Relaxed structures from a DFT study of these cases:
- a single Ir adatom on bare TiN(111), ending in Ti
- a 2-atom Ir cluster on bare TiN(111), ending in Ti
- a 3-atom Ir cluster on bare TiN(111), ending in Ti
- a 4-atom Ir cluster on bare TiN(111), ending in Ti
- a 5-atom Ir cluster on bare TiN(111), ending in Ti
- a 6-atom Ir cluster on bare TiN(111), ending in Ti

They can include metastable forms and reference structures, such as a clean host or a free molecule. Learned potentials proposed many of the starting structures, and made any amorphous part.

A slab (Ir6N36O12Ti48), relaxed in RPBE with the first 48 atoms held:
102
Lattice="10.3475 0 0 -5.1737 8.9612 0 0 0 26.7" pbc="T T F"
O 1.725 0 2
O 6.898 0 2
O -0.862 1.494 2
O 4.311 1.494 2
O 1.725 2.987 2
O 6.898 2.987 2
O -0.862 4.481 2
O 4.311 4.481 2
O -3.449 5.974 2
O 1.725 5.974 2
O -0.862 7.468 2
O 4.311 7.468 2
Ti 3.449 0 2.95
Ti 8.623 0 2.95
Ti 0.862 1.494 2.95
Ti 6.036 1.494 2.95
Ti -1.725 2.987 2.95
Ti 3.449 2.987 2.95
Ti 0.862 4.481 2.95
Ti 6.036 4.481 2.95
Ti -1.725 5.974 2.95
Ti 3.449 5.974 2.95
Ti -4.312 7.468 2.95
Ti 0.862 7.468 2.95
N 0 0 4.17
N 5.174 0 4.17
N 2.587 1.494 4.17
N 7.761 1.494 4.17
N 0 2.987 4.17
N 5.174 2.987 4.17
N -2.587 4.481 4.17
N 2.587 4.481 4.17
N 0 5.974 4.17
N 5.174 5.974 4.17
N -2.587 7.468 4.17
N 2.587 7.468 4.17
Ti 1.725 0 5.389
Ti 6.898 0 5.389
Ti -0.862 1.494 5.389
Ti 4.311 1.494 5.389
Ti 1.725 2.987 5.389
Ti 6.898 2.987 5.389
Ti -0.862 4.481 5.389
Ti 4.311 4.481 5.389
Ti -3.449 5.974 5.389
Ti 1.725 5.974 5.389
Ti -0.862 7.468 5.389
Ti 4.311 7.468 5.389
N 6.051 1.479 6.645
N 3.44 2.977 6.642
N 6.041 4.492 6.639
N 3.449 5.969 6.645
N 3.446 0.005 6.658
N 0.852 1.501 6.675
N -1.719 2.99 6.654
N 0.846 4.475 6.663
N -1.73 5.996 6.662
N -4.309 7.488 6.666
N 0.868 7.453 6.652
N 3.465 8.952 6.667
Ti 5.182 2.971 7.829
Ti 2.577 1.476 7.918
Ti 7.804 1.481 7.904
Ti -2.563 4.495 7.887
Ti 2.572 4.466 7.903
Ti -0.009 5.961 7.922
Ti 5.178 5.994 7.892
Ti 2.607 7.446 7.899
Ti 0.005 8.943 7.899
Ti 0.006 0.012 7.974
Ti -0.038 2.999 7.962
Ti -2.588 7.522 7.962
N 6.925 2.984 9.044
N 4.333 1.468 9.091
N 4.295 4.486 9.081
N 1.722 5.938 9.143
N -3.436 6.016 9.134
N 1.732 8.952 9.1
N 1.733 0.028 9.239
N 9.482 1.481 9.229
N 1.699 2.982 9.155
N -0.884 4.499 9.202
N -0.873 7.469 9.181
N 4.311 7.49 9.186
Ti 6.02 4.515 10.217
Ti 0.869 1.508 10.326
Ti 6.049 1.552 10.321
Ti 3.444 3.001 10.29
Ti -1.753 5.967 10.322
Ti 0.851 7.466 10.273
Ti 3.519 0.062 10.402
Ti 8.541 3.005 10.354
Ti 0.915 4.476 10.373
Ti 3.455 5.934 10.351
Ti 5.996 7.427 10.385
Ti 3.343 8.955 10.381
Ir 6.727 3.274 12.19
Ir 2.859 4.304 12.2
Ir 5.264 5.628 12.179
Ir 0.825 8.822 12.182
Ir 4.419 1.888 12.345
Ir 4.731 3.8 13.983
